Relaxed surfaces of AlAgS2 (P-4m2)

Miller indices refer to the conventional cell with roughly a = 3.7 Å, c = 6.1 Å. A slab's termination, or an adsorbate's site, needn't be the most stable one. Unless it was free, the lattice is the bulk crystal's, which may come from another functional.

A (001) slab (6 Ag, 6 Al and 12 S atoms), relaxed in r2SCAN+rVV10:
24
Lattice="5.2516 0 0 0 5.2516 0 0 0 32.6131" pbc="T T F"
Ag 2.626 0 8.209
S 4.174 1.548 8.917
S 1.077 3.703 8.917
Al 0 0 10.229
Al 2.626 2.626 10.229
S 1.361 1.265 11.54
S 3.891 3.986 11.54
Ag 0 2.626 13.193
Ag 2.626 0 13.35
S 3.969 1.343 15.005
S 1.283 3.909 15.005
Al 0 0 16.307
Al 2.626 2.626 16.307
S 1.343 1.283 17.608
S 3.909 3.969 17.608
Ag 0 2.626 19.263
Ag 2.626 0 19.42
S 3.986 1.361 21.073
S 1.265 3.891 21.073
Al 0 0 22.384
Al 2.626 2.626 22.384
S 1.548 1.077 23.696
S 3.703 4.174 23.696
Ag 0 2.626 24.404

A (112) slab (7 Ag, 7 Al and 14 S atoms), relaxed in r2SCAN+rVV10:
28
Lattice="5.2516 0 0 0 8.0272 0 0 0 26.5983" pbc="T T F"
S 1.59 0.259 6.84
S 1.181 4.68 7.446
Ag 2.25 2.413 7.74
Al 2.303 6.551 7.884
Ag 0.35 0.606 9.01
S 4.046 6.557 9.282
Al 5.241 4.604 9.352
S 4.013 2.72 9.497
S 1.359 4.722 11.167
Al 2.668 2.87 11.324
Ag 2.556 6.946 11.32
S 1.28 1.077 11.424
S 3.953 3.011 13.183
Al 0.001 1.156 13.299
Ag 0.064 5.17 13.299
S 3.953 7.328 13.415
S 1.28 1.235 15.174
Ag 2.556 3.393 15.278
Al 2.668 7.469 15.275
S 1.359 5.617 15.431
S 4.013 7.619 17.101
Al 5.241 5.735 17.247
S 4.046 3.782 17.316
Ag 0.35 1.706 17.588
Al 2.303 3.788 18.714
Ag 2.25 7.926 18.858
S 1.181 5.659 19.153
S 1.59 2.053 19.758

A (101) slab (10 Ag, 10 Al and 20 S atoms), relaxed in r2SCAN+rVV10 with the first 16 atoms held:
40
Lattice="7.1167 0 0 0 7.4268 0 0 0 30.2391" pbc="T T F"
Al 1.304 0 12.631
Ag 4.862 1.857 12.631
Al 1.304 3.713 12.631
Ag 4.862 5.57 12.631
S 2.414 1.857 13.31
S 2.414 5.57 13.31
S 6.341 0 13.536
S 6.341 3.713 13.536
Al 6.483 0 15.799
Ag 2.924 1.857 15.799
Al 6.483 3.713 15.799
Ag 2.924 5.57 15.799
S 0.476 1.857 16.478
S 0.476 5.57 16.478
S 4.404 0 16.703
S 4.404 3.713 16.703
S 2.245 5.573 7.681
S 3.902 1.859 9.084
Al 2.893 4.028 9.196
Al 2.893 7.118 9.195
Ag 6.174 1.855 9.943
Ag 6.678 5.571 10.02
S 4.267 5.573 10.205
S 0.984 0.135 10.423
S 0.985 3.581 10.423
Al 4.524 0.002 18.943
Ag 0.893 1.949 18.984
Al 4.515 3.715 18.984
Ag 0.893 5.483 18.984
S 5.592 1.84 19.718
S 5.593 5.59 19.717
S 2.421 0.003 19.804
S 2.436 3.716 19.873
Al 2.924 0.005 21.967
Al 2.173 3.718 22.155
Ag 5.512 2.256 22.274
Ag 5.51 5.177 22.272
S 3.201 1.858 23.093
S 0.175 3.718 23.056
S 3.201 5.579 23.093

A (210) slab (14 Ag, 14 Al and 28 S atoms), relaxed in r2SCAN+rVV10 with the first 20 atoms held:
56
Lattice="8.3034 0 0 0 12.1421 0 0 0 26.0248" pbc="T T F"
Ag 7.473 3.036 11.352
S 3.321 4.77 11.352
Ag 7.473 9.107 11.352
S 3.321 10.841 11.352
Al 1.661 0 12.182
S 5.812 1.302 12.182
Al 1.661 6.071 12.182
S 5.812 7.373 12.182
Ag 4.152 3.036 13.012
S 0 4.77 13.012
Ag 4.152 9.107 13.012
S 0 10.841 13.012
Al 6.643 0 13.843
S 2.491 1.302 13.843
Al 6.643 6.071 13.843
S 2.491 7.373 13.843
Ag 0.83 3.036 14.673
S 4.982 4.77 14.673
Ag 0.83 9.107 14.673
S 4.982 10.841 14.673
S 7.194 7.163 6.962
Ag 0.274 8.99 7.374
S 1.477 11.002 7.69
S 1.496 4.582 7.934
Al 8.034 5.919 8.439
S 4.29 0.924 8.569
Ag 5.433 2.897 8.918
S 4.128 7.318 8.883
Ag 2.482 2.533 8.996
Al 0.111 11.617 9.222
Al 2.502 5.915 9.332
Ag 2.586 9.399 9.29
S 6.485 10.632 9.588
S 6.584 4.748 9.73
S 0.845 7.161 10.364
Al 4.996 12.132 10.44
S 0.79 1.216 10.495
Al 5.047 6.156 10.518
Al 3.256 0.085 15.507
S 7.514 7.287 15.53
Al 3.307 6.061 15.584
S 7.458 1.089 15.661
S 1.72 10.819 16.294
S 1.818 4.561 16.437
Ag 5.717 3.328 16.735
Al 5.801 11.986 16.692
Al 8.192 5.546 16.802
Ag 5.822 8.604 17.029
S 4.176 1.247 17.142
Ag 2.87 8.969 17.107
S 4.013 6.995 17.456
Al 0.27 11.99 17.586
S 6.807 10.654 18.09
S 6.826 4.931 18.335
Ag 8.03 2.919 18.651
S 1.109 1.092 19.062

A (110) slab (12 Ag, 12 Al and 24 S atoms), relaxed in r2SCAN+rVV10 with the first 20 atoms held:
48
Lattice="8.0272 0 0 1.1559 7.9436 0 0 0 30.1547" pbc="T T F"
Ag 2.296 1.986 12.452
Al 6.309 1.986 12.452
Al 2.874 5.958 12.452
Ag 6.887 5.958 12.452
S 8.153 1.844 13.764
S 4.466 2.127 13.764
S 4.717 5.816 13.764
S 1.03 6.099 13.764
Al 0 0 15.077
Ag 4.014 0 15.077
Ag 0.578 3.972 15.077
Al 4.592 3.972 15.077
S 6.184 0.141 16.39
S 6.435 3.83 16.39
S 2.748 4.113 16.39
S 2.999 7.802 16.39
Ag 2.296 1.986 17.703
Al 6.309 1.986 17.703
Al 2.874 5.958 17.703
Ag 6.887 5.958 17.703
Ag 2.445 2.347 8.058
S 8.751 6.573 8.211
S 5.091 5.042 8.252
S 8.161 1.943 8.384
Al 6.397 3.241 8.719
S 4.581 1.838 8.899
Ag 6.302 7.085 8.992
Ag 0.819 4.406 9.208
Al 1.248 7.929 9.853
Al 4.264 3.86 9.995
S 3.188 7.7 11.024
S 6.348 3.811 11.09
S 6.287 0.153 11.197
S 2.438 4.141 11.185
S 1.037 5.923 18.97
S 4.711 5.995 18.971
S 8.046 1.746 19.162
S 4.573 2.226 19.163
Al 4.515 4.29 20.439
Al 1.234 7.627 20.439
Al 6.31 1.987 20.755
Ag 0.707 4.279 20.985
Ag 5.042 7.638 20.986
S 6.237 0.001 21.675
S 6.384 3.973 21.674
Ag 2.296 1.987 21.878
S 2.946 4.236 21.951
S 2.803 7.681 21.952

A (113) slab (14 Ag, 14 Al and 28 S atoms), relaxed in r2SCAN+rVV10 with the first 22 atoms held:
56
Lattice="10.2861 0 0 -2.6812 10.1551 0 0 0 25.6202" pbc="T T F"
S 7.739 0.685 10.978
S 6.398 5.763 10.978
Al 8.507 4.962 11.207
Al 7.166 10.039 11.207
S 1 1.622 11.437
S -0.341 6.699 11.437
Ag 3.364 0.888 12.009
Ag 2.023 5.966 12.009
S 5.058 2.693 12.581
S 3.717 7.771 12.581
Al 7.166 1.892 12.81
Al 5.826 6.97 12.81
S 8.605 3.63 13.04
S 7.264 8.707 13.04
Ag 0.683 2.896 13.612
Ag -0.658 7.974 13.612
S 2.377 4.701 14.184
S 1.036 9.779 14.184
Al 4.485 3.9 14.413
Al 3.145 8.978 14.413
S 7.264 0.56 14.642
S 5.924 5.638 14.642
S 1.722 2.259 7.699
S 0.121 6.944 7.761
S 3.712 7.775 7.815
S 5.274 2.587 7.881
Ag 0.461 0.324 8.033
Al 2.122 6.479 8.492
Al 3.622 1.404 8.554
Ag 7.289 2.293 9.144
Ag 5.463 6.937 9.13
S 9.138 3.953 9.3
S 7.599 8.671 9.43
Al -0.494 8.012 9.582
Al 0.883 3.118 9.665
S 2.498 4.732 9.88
S 1.03 9.747 9.857
Ag 4.897 3.693 10.149
Ag 3.501 8.828 10.17
Ag 8.293 4.653 15.452
Ag 6.884 9.674 15.473
S 0.908 1.541 15.696
S -0.345 6.729 15.815
Al 3.118 0.999 15.95
Al 1.824 5.905 16.046
S 3.423 7.552 16.186
S 4.478 2.719 16.316
Ag 6.938 2.223 16.463
Ag 6.128 7.076 16.515
Al 0.297 3.226 17.068
Al -1.097 8.376 17.132
Ag 2.196 8.944 17.595
S 8.544 3.499 17.7
S 1.785 4.628 17.837
S 7.187 8.67 17.861
S 0.168 10.044 17.948

A (113) slab (14 Ag, 14 Al and 28 S atoms), relaxed in r2SCAN+rVV10:
56
Lattice="5.2516 0 0 0 19.8907 0 0 0 25.6202" pbc="T T F"
S 3.58 2.214 7.706
S 1.192 11.863 7.774
S 1.58 15.562 7.757
S 4.096 5.765 7.882
Ag 5.153 0.52 8.08
Al 2.256 13.613 8.47
Al 4.82 3.896 8.602
Ag 4.912 7.628 9.196
Ag 2.844 16.91 9.198
S 3.763 9.836 9.286
S 1.531 19.501 9.49
Al 5.2 11.53 9.575
Al 2.569 1.628 9.666
S 1.336 3.537 9.933
S 4.008 13.497 9.882
Ag 0.309 15.558 9.96
Ag 2.976 5.634 10.153
S 1.383 7.606 10.979
S 4.14 17.57 11.071
Al 2.613 9.516 11.17
Al 0.111 19.449 11.301
S 4 1.382 11.416
S 1.256 11.321 11.463
Ag 5.131 3.575 12.033
Ag 2.657 13.339 12.018
S 1.385 15.522 12.471
S 3.889 5.642 12.579
Al 0.056 7.412 12.81
Al 2.685 17.357 12.81
S 3.889 9.182 13.042
S 1.385 19.192 13.15
Ag 2.657 1.485 13.602
Ag 5.131 11.249 13.587
S 1.256 3.503 14.157
S 4 13.442 14.204
Al 0.111 15.266 14.319
Al 2.613 5.308 14.451
S 4.14 17.145 14.549
S 1.383 7.218 14.641
Ag 2.976 9.19 15.467
S 4.008 1.327 15.739
S 1.336 11.287 15.688
Ag 0.309 19.156 15.661
Al 5.2 3.294 16.045
Al 2.569 13.196 15.954
S 1.531 15.214 16.13
S 3.763 4.988 16.334
Ag 4.912 7.196 16.425
Ag 2.844 17.805 16.422
Al 4.82 10.928 17.018
Al 2.256 1.211 17.15
Ag 5.153 14.304 17.54
S 4.096 9.059 17.738
S 1.192 2.961 17.847
S 3.58 12.61 17.914
S 1.58 19.153 17.863

A (312) slab (10 Ag, 10 Al and 20 S atoms), relaxed in r2SCAN+rVV10 with the first 16 atoms held:
40
Lattice="8.0272 0 0 1.1559 9.5226 0 0 0 24.4128" pbc="T T F"
S 7.902 0.634 10.486
S 3.561 0.398 10.642
Ag 4.014 2.896 10.564
Al 8.027 2.896 10.564
S 6.184 3.738 11.581
S 1.843 3.502 11.737
Ag 2.296 6.001 11.659
Al 6.309 6.001 11.659
S 4.466 6.843 12.676
S 8.153 6.607 12.832
Al 4.592 9.106 12.754
Ag 8.605 9.106 12.754
S 1.592 0.425 13.771
Al 1.718 2.688 13.849
Ag 5.731 2.688 13.849
S 5.279 0.189 13.927
S 6.172 1.018 6.756
Ag 3.857 0.735 7.003
S 1.582 0.449 7.235
Al 6.193 2.882 7.808
S 4.274 4.019 8.075
S 8.202 3.576 8.438
Ag 8.614 5.922 9.003
Al 4.523 6.002 8.955
Ag 5.699 0.303 9.177
S 2.673 7.103 9.331
Al 2.894 9.451 9.292
S 6.399 6.958 9.594
S 7.923 3.537 14.814
Al 8.276 5.835 15.02
S 3.486 3.133 15.129
Ag 4.376 6.123 15.1
Al 3.514 0.939 15.306
S 2.131 6.167 16.02
S 6.511 6.356 16.309
Ag 7.343 1.881 16.388
Ag 1.785 8.444 16.682
Al 6.493 8.519 16.721
S 4.446 9.309 17.114
S 6.874 0.098 17.815
